Relaxed surfaces of LiBO2 (Cc)

Miller indices refer to the conventional cell with roughly a = 14.0 Å, b = 5.9 Å, c = 4.4 Å, beta = 110.7°. A slab's termination, or an adsorbate's site, needn't be the most stable one. Unless it was free, the lattice is the bulk crystal's, which may come from another functional.

A (010) slab (24 B, 24 Li and 48 O atoms), relaxed in r2SCAN:
96
Lattice="4.4476 0 0 -0.5018 13.1126 0 0 0 24.9102" pbc="T T F"
O 0.694 0.377 7.048
O 1.525 4.705 7.05
Li 1.162 2.272 7.098
Li 1.244 6.62 7.091
O 0.193 9.054 7.051
Li 0.462 10.967 7.108
O 3.019 2.941 7.613
B 2.629 4.29 7.642
O 3.025 7.339 7.612
B 3.513 8.679 7.615
O 3.156 11.712 7.605
B 3.542 13.065 7.643
O 3.354 5.101 8.543
O 2.775 9.498 8.496
O 3.314 0.751 8.554
Li 1.618 0.06 8.703
Li 0.611 4.456 8.721
Li 1.116 8.703 8.71
B 3.493 2.214 8.805
B 3.449 6.564 8.789
B 2.698 10.958 8.777
O 0.43 6.885 9.043
O 1.279 11.288 9.032
O 0.456 2.554 9.05
O 2.681 2.545 9.998
O 2.653 6.916 9.993
O 3.5 11.267 9.985
B 1.255 2.197 10.239
B 1.228 6.553 10.248
B 0.487 10.925 10.226
Li 3.76 0.039 10.301
Li 2.907 4.436 10.311
Li 3.225 8.809 10.289
O 1.087 0.735 10.497
O 1.127 5.094 10.5
O 0.595 9.465 10.481
O 0.903 11.653 11.446
O 0.827 2.914 11.46
O 0.789 7.291 11.451
B 1.516 -0.001 11.703
Li 3.491 2.216 11.724
B 0.718 4.368 11.714
Li 3.46 6.605 11.725
B 0.982 8.745 11.71
Li 2.675 10.991 11.723
O 2.935 0.346 11.999
O 3.748 4.725 12.002
O 2.4 9.093 12.006
O 0.712 0.346 12.911
O 1.524 4.725 12.908
O 0.176 9.093 12.904
B 3.74 -0.001 13.207
Li 1.267 2.216 13.186
B 2.942 4.368 13.196
Li 1.237 6.605 13.185
B 3.206 8.745 13.2
Li 0.451 10.991 13.187
O 3.051 2.914 13.45
O 3.013 7.291 13.459
O 3.126 11.653 13.465
O 3.31 0.735 14.413
O 3.351 5.094 14.41
O 2.819 9.465 14.43
Li 1.537 0.039 14.61
Li 0.684 4.436 14.6
Li 1.001 8.809 14.622
B 3.478 2.197 14.671
B 3.451 6.553 14.662
B 2.711 10.925 14.685
O 0.458 2.545 14.912
O 0.429 6.916 14.918
O 1.276 11.267 14.926
O 2.68 2.554 15.86
O 2.654 6.885 15.868
O 3.503 11.288 15.878
B 1.269 2.214 16.105
B 1.225 6.564 16.121
B 0.474 10.958 16.133
Li 3.842 0.06 16.208
Li 2.835 4.456 16.189
Li 3.339 8.703 16.2
O 1.091 0.751 16.356
O 1.131 5.101 16.367
O 0.551 9.498 16.414
O 0.796 2.941 17.298
B 0.406 4.29 17.268
O 0.802 7.339 17.298
B 1.289 8.679 17.295
O 0.933 11.712 17.305
B 1.318 13.065 17.267
Li 3.386 2.272 17.812
Li 3.468 6.62 17.819
Li 2.686 10.967 17.802
O 2.918 0.377 17.863
O 3.749 4.705 17.86
O 2.416 9.054 17.859

A (010) slab (24 B, 24 Li and 48 O atoms), relaxed in r2SCAN:
96
Lattice="4.4476 0 0 -0.5018 13.1126 0 0 0 24.8941" pbc="T T F"
O 3.308 0.799 7.019
O 3.346 5.169 7.023
O 2.815 9.494 7.043
Li 1.551 0.084 7.109
Li 0.688 4.445 7.094
Li 0.948 8.827 7.094
B 3.57 1.953 7.593
O 0.406 2.555 7.606
B 3.583 6.323 7.607
O 0.411 6.949 7.618
B 2.587 10.658 7.614
O 1.315 11.287 7.616
O 2.656 2.571 8.489
O 2.668 6.932 8.509
O 3.509 11.285 8.492
Li 2.903 4.401 8.707
Li 3.318 8.693 8.693
Li 3.214 13.092 8.709
B 1.24 2.198 8.769
B 1.251 6.571 8.785
B 0.481 10.928 8.783
O 1.069 0.745 9.016
O 1.142 5.114 9.012
O 0.589 9.483 9.03
O 0.841 2.929 9.99
O 0.826 7.302 9.997
O 0.881 11.668 9.996
B 1.505 0.019 10.223
B 0.725 4.389 10.224
B 1.013 8.763 10.24
Li 3.49 2.244 10.264
Li 3.477 6.622 10.283
Li 2.676 11.007 10.27
O 2.935 0.362 10.49
O 3.745 4.735 10.494
O 2.44 9.102 10.498
O 0.708 0.379 11.43
O 1.525 4.749 11.427
O 0.211 9.112 11.441
B 3.735 0.03 11.704
Li 1.274 2.241 11.722
B 2.948 4.398 11.7
Li 1.264 6.624 11.732
B 3.232 8.774 11.703
Li 0.447 11.009 11.737
O 3.059 2.948 11.979
O 3.042 7.323 11.992
O 3.12 11.687 11.984
O 3.293 0.767 12.902
O 3.371 5.131 12.911
O 2.808 9.504 12.915
Li 1.515 0.068 13.162
B 3.483 2.218 13.191
Li 0.697 4.452 13.157
B 3.484 6.586 13.191
Li 1.023 8.797 13.172
B 2.697 10.955 13.194
O 0.461 2.555 13.453
O 0.457 6.935 13.464
O 1.275 11.305 13.467
O 2.691 2.545 14.396
O 2.684 6.919 14.404
O 3.494 11.292 14.4
Li 3.728 0.066 14.611
Li 2.927 4.451 14.624
Li 3.239 8.801 14.63
B 1.264 2.207 14.654
B 1.254 6.576 14.672
B 0.474 10.946 14.67
O 1.077 0.746 14.897
O 1.132 5.112 14.898
O 0.591 9.485 14.904
O 0.84 2.927 15.864
O 0.818 7.301 15.878
O 0.891 11.671 15.882
B 1.502 0.014 16.109
B 0.732 4.371 16.111
B 0.989 8.754 16.125
Li 3.568 2.137 16.201
Li 3.465 6.536 16.186
Li 2.653 10.957 16.187
O 2.919 0.375 16.385
O 3.76 4.729 16.402
O 2.405 9.127 16.405
O 0.662 0.393 17.276
B 2.838 4.101 17.28
O 1.566 4.731 17.278
B 3.319 8.509 17.301
O 0.155 9.112 17.288
B 3.333 12.879 17.287
Li 1.198 2.271 17.8
Li 1.3 6.64 17.786
Li 0.437 11.001 17.8
O 3.066 2.938 17.851
O 3.057 7.356 17.875
O 3.095 11.725 17.871

A (001) slab (18 B, 18 Li and 36 O atoms), relaxed in r2SCAN with the first 28 atoms held:
72
Lattice="5.8877 0 0 -2.9438 7.0078 0 0 0 26.6571" pbc="T T F"
O 4.886 2.045 11.136
O 0.463 0.145 11.191
Li 0.74 2.845 11.305
B 3.683 2.886 11.287
O 0.996 6.93 11.688
Li 2.201 0.722 11.844
B 5.154 0.748 11.819
Li -2.198 5.461 12.097
B 0.737 5.53 12.099
O 3.41 3.063 12.742
O 1.948 4.995 12.747
O -0.463 5.487 12.971
O 1.001 2.83 13.216
O 5.425 0.93 13.272
Li -0.74 3.631 13.386
B 2.204 3.671 13.368
O 1.947 0.707 13.768
B 0.733 1.533 13.9
Li 3.686 1.507 13.924
Li 2.198 6.246 14.178
B -0.737 6.316 14.179
O 2.478 3.848 14.822
O -1.948 5.781 14.828
O 0.463 6.272 15.052
O -1.001 3.616 15.297
O 0.463 1.716 15.352
B 3.683 4.456 15.448
Li 0.74 4.416 15.466
O 3.457 5.532 7.101
O 1.042 5.403 7.617
Li -0.793 6.441 7.62
Li 3.663 3.609 7.687
B 2.43 5.817 7.85
B 0.809 4.205 8.272
O 3.392 1.59 8.538
O 1.913 3.466 8.563
O -0.448 3.917 8.774
O 1.018 1.256 9.068
Li -0.749 2.001 9.113
O 2.488 6.392 9.136
B 2.253 2.052 9.185
O -0.981 6.152 9.616
B 0.768 0 9.746
Li 3.682 0.054 9.674
B -0.764 4.776 10.037
Li 2.239 4.656 10.149
O 2.463 2.33 10.677
O 3.955 4.224 10.678
O 0.457 4.696 10.884
O 3.962 1.485 15.838
Li 2.277 2.222 15.986
B -0.753 2.307 15.959
Li 0.731 0.021 16.28
B 3.668 0.088 16.272
O 3.402 4.637 16.898
O 1.928 6.555 16.915
O 2.457 0.089 17.096
O -0.405 2.491 17.45
O 1 4.377 17.363
Li -0.716 5.152 17.513
B 2.214 5.248 17.522
B 0.852 3.033 17.696
O 1.952 2.332 18.035
B 2.294 0.84 18.436
Li 5.107 0.796 18.488
Li 3.704 3.18 18.69
O 1.006 0.272 18.978
O 2.476 5.416 18.972
O 3.416 0.85 19.217
B -2.086 5.915 19.199
O -1.07 5.071 19.387
Li 0.602 6.034 19.743

A (201) slab (24 B, 24 Li and 48 O atoms), relaxed in r2SCAN with the first 32 atoms held:
96
Lattice="5.8877 0 0 -2.9438 9.5343 0 0 0 26.306" pbc="T T F"
B 0.733 5.86 11.12
Li 3.686 5.848 11.153
B -2.204 9.166 11.237
Li 0.74 9.138 11.271
O 1.947 5.06 11.362
O -1.001 8.344 11.468
O 4.892 2.167 11.63
O 2.481 2.707 11.618
B 2.207 3.98 12.343
O 0.463 6.658 12.347
Li -0.746 3.917 12.371
O 0.466 0.426 12.468
B -0.733 7.475 12.649
Li 2.201 7.462 12.682
Li 2.204 1.218 12.8
B 5.148 1.246 12.767
O -1.947 6.674 12.891
O 3.945 0.424 12.997
O 3.406 4.321 13.147
O 0.996 3.782 13.159
Li 0.746 5.532 13.9
B 3.681 5.595 13.872
O -0.463 8.273 13.876
O -0.466 2.041 13.998
Li -2.201 9.077 14.212
B 0.733 9.089 14.178
Li 3.683 2.832 14.329
B 0.739 2.861 14.296
O 1.947 8.289 14.42
O 1.943 2.038 14.526
O -0.996 5.396 14.688
O 2.481 5.936 14.676
O 0.136 7.446 7.055
Li -1.657 8.217 7.302
Li 0.717 5.749 7.672
O -0.479 1.928 7.761
Li 3.688 2.868 7.899
O 2.512 5.042 7.904
B 0.566 8.303 7.959
O 1.905 1.903 8.374
B 0.573 2.403 8.385
O -1.034 5.095 8.456
B 3.544 5.622 8.474
O 1.872 8.389 8.497
O -0.474 9.067 8.561
Li 5.094 0.619 9.101
B 2.212 0.791 9.297
O 3.43 6.755 9.342
O 0.455 3.441 9.358
Li 2.149 4.126 9.599
B -0.738 4.243 9.625
B 2.184 7.533 9.68
Li -0.75 7.466 9.753
O 3.937 3.45 9.86
O 1.007 6.72 9.946
O 0.989 0.565 10.114
O 3.412 1.087 10.101
B 3.687 2.358 10.803
O -0.475 5.059 10.846
Li 0.743 2.268 10.906
O 2.487 8.335 10.911
O 3.397 0.341 15.423
Li -0.767 7.151 15.412
B 2.204 7.212 15.399
O 0.466 3.65 15.537
Li 5.137 1.123 15.671
B 2.209 1.173 15.722
Li 2.206 4.422 15.782
B -0.732 4.481 15.82
O 0.981 0.386 15.974
O 3.956 3.653 16.04
O 0.984 6.999 16.201
O 3.387 7.561 16.217
O 2.478 1.998 16.926
B -2.214 8.843 16.947
Li 0.698 8.712 17.012
O -0.47 5.267 17.061
B 3.683 2.781 17.189
Li 0.691 2.621 17.26
B 0.723 6.097 17.337
O 4.856 1.916 17.433
Li 3.632 6.018 17.436
O 1.933 5.263 17.571
O -1.015 8.588 17.746
O 2.495 9.167 17.804
B 4.769 0.788 18.307
O 3.392 3.605 18.425
B 2.075 4.151 18.417
O 0.444 6.905 18.554
B -0.88 7.459 18.574
Li -0.683 4.453 18.927
O 1.068 3.515 18.991
O -1.913 6.844 19.125
Li 2.235 7.745 19.176
Li 2.586 1.907 19.283
O 4.008 0.712 19.357
